Relaxed surfaces of Si5MgZn4Co10 (P4/m)

Miller indices refer to the conventional cell with roughly a = 6.2 Å, c = 5.9 Å. A slab's termination, or an adsorbate's site, needn't be the most stable one. Unless it was free, the lattice is the bulk crystal's, which may come from another functional.

A (001) slab (40 Co, 4 Mg, 20 Si and 16 Zn atoms), relaxed in RPBE with the first 40 atoms held:
80
Lattice="8.7067 0 0 0 8.7067 0 0 0 24.9242" pbc="T T F"
Co 4.353 0 5.934
Co 6.976 0.87 5.93
Co 0.87 1.731 5.93
Co 3.484 2.623 5.93
Co 6.084 3.484 5.93
Co 0 4.353 5.934
Co 2.623 5.223 5.93
Co 5.223 6.084 5.93
Co 7.837 6.976 5.93
Co 1.731 7.837 5.93
Si 2.612 0.865 7.202
Si 5.219 1.741 7.202
Si 7.841 2.612 7.202
Si 1.741 3.488 7.202
Si 6.965 5.219 7.202
Si 0.865 6.095 7.202
Si 3.488 6.965 7.202
Si 6.095 7.841 7.202
Si 0 0 7.251
Si 4.353 4.353 7.251
Co 4.353 0 8.594
Co 6.946 0.882 8.588
Co 0.882 1.761 8.588
Co 3.471 2.593 8.588
Co 6.114 3.471 8.588
Co 0 4.353 8.594
Co 2.593 5.236 8.588
Co 5.236 6.114 8.588
Co 7.824 6.946 8.588
Co 1.761 7.824 8.588
Mg 0 0 10.339
Zn 2.628 0.876 10.339
Zn 5.229 1.726 10.339
Zn 7.831 2.628 10.339
Zn 1.726 3.478 10.339
Mg 4.353 4.353 10.339
Zn 6.981 5.229 10.339
Zn 0.876 6.079 10.339
Zn 3.478 6.981 10.339
Zn 6.079 7.831 10.339
Co 4.353 0 12.082
Co 6.945 0.88 12.092
Co 0.88 1.762 12.092
Co 3.473 2.591 12.092
Co 6.115 3.473 12.092
Co 0 4.353 12.082
Co 2.591 5.234 12.092
Co 5.234 6.115 12.092
Co 7.826 6.945 12.092
Co 1.762 7.826 12.092
Si 0 0 13.404
Si 2.605 0.87 13.418
Si 5.223 1.749 13.418
Si 7.837 2.605 13.418
Si 1.749 3.484 13.418
Si 4.353 4.353 13.404
Si 6.958 5.223 13.418
Si 0.87 6.102 13.418
Si 3.484 6.958 13.418
Si 6.102 7.837 13.418
Co 4.353 0 14.753
Co 6.97 0.86 14.783
Co 0.86 1.737 14.783
Co 3.493 2.616 14.783
Co 6.09 3.493 14.783
Co 0 4.353 14.753
Co 2.616 5.213 14.783
Co 5.213 6.09 14.783
Co 7.847 6.97 14.783
Co 1.737 7.847 14.783
Zn 2.675 0.917 16.43
Zn 5.27 1.679 16.43
Zn 7.79 2.675 16.43
Zn 1.679 3.436 16.43
Zn 7.028 5.27 16.43
Zn 0.917 6.032 16.43
Zn 3.436 7.028 16.43
Zn 6.032 7.79 16.43
Mg 0 0 16.639
Mg 4.353 4.353 16.639

A (001) slab with H added as an adsorbate (40 Co, 1 H, 4 Mg, 20 Si and 16 Zn atoms, net moment 0.2 μB), relaxed in RPBE with the first 40 atoms held:
81
Lattice="8.7067 0 0 0 8.7067 0 0 0 24.9242" pbc="T T F"
Mg 0 0 5.78
Mg 4.353 4.353 5.78
Zn 2.674 0.916 5.984
Zn 5.27 1.679 5.984
Zn 7.79 2.674 5.984
Zn 1.679 3.437 5.984
Zn 7.028 5.27 5.984
Zn 0.916 6.032 5.984
Zn 3.437 7.028 5.984
Zn 6.032 7.79 5.984
Co 6.968 0.865 7.634
Co 0.865 1.739 7.634
Co 3.489 2.615 7.634
Co 6.092 3.489 7.634
Co 2.615 5.218 7.634
Co 5.218 6.092 7.634
Co 7.842 6.968 7.634
Co 1.739 7.842 7.634
Co 4.353 0 7.659
Co 0 4.353 7.659
Si 0 0 8.997
Si 2.606 0.857 8.997
Si 5.21 1.748 8.997
Si 7.85 2.606 8.997
Si 1.748 3.496 8.997
Si 4.353 4.353 8.997
Si 6.959 5.21 8.997
Si 0.857 6.101 8.997
Si 3.496 6.959 8.997
Si 6.101 7.85 8.997
Co 4.353 0 10.339
Co 6.946 0.882 10.334
Co 0.882 1.761 10.334
Co 3.471 2.593 10.334
Co 6.114 3.471 10.334
Co 0 4.353 10.339
Co 2.593 5.236 10.334
Co 5.236 6.114 10.334
Co 7.824 6.946 10.334
Co 1.761 7.824 10.334
Zn 2.627 0.868 12.079
Zn 5.224 1.729 12.076
Zn 7.832 2.621 12.074
Zn 1.733 3.484 12.074
Mg 4.356 4.355 12.082
Zn 6.976 5.232 12.08
Zn 0.873 6.085 12.083
Zn 3.48 6.978 12.079
Zn 6.081 7.83 12.079
Mg 0.001 8.701 12.086
Co 6.923 0.887 13.798
Co 0.893 1.776 13.792
Co 3.471 2.575 13.806
Co 6.124 3.476 13.805
Co 8.704 4.347 13.793
Co 2.593 5.237 13.805
Co 5.231 6.129 13.818
Co 7.81 6.934 13.823
Co 1.783 7.823 13.819
Co 4.357 8.701 13.814
Si 8.701 0.017 15.094
Si 4.356 4.354 15.144
Si 2.604 0.851 15.221
Si 5.217 1.743 15.202
Si 7.838 2.618 15.185
Si 1.749 3.479 15.187
Si 6.979 5.227 15.218
Si 0.869 6.077 15.159
Si 3.477 6.969 15.237
Si 6.101 7.842 15.222
Co 0.856 1.734 16.446
Co 4.352 0.004 16.479
Co 6.983 0.88 16.451
Co 3.486 2.62 16.47
Co 6.084 3.49 16.468
Co 0.017 4.34 16.462
Co 2.62 5.205 16.461
Co 5.24 6.084 16.473
Co 7.903 7.008 16.491
Co 1.641 7.813 16.483
H 0.42 7.433 17.56
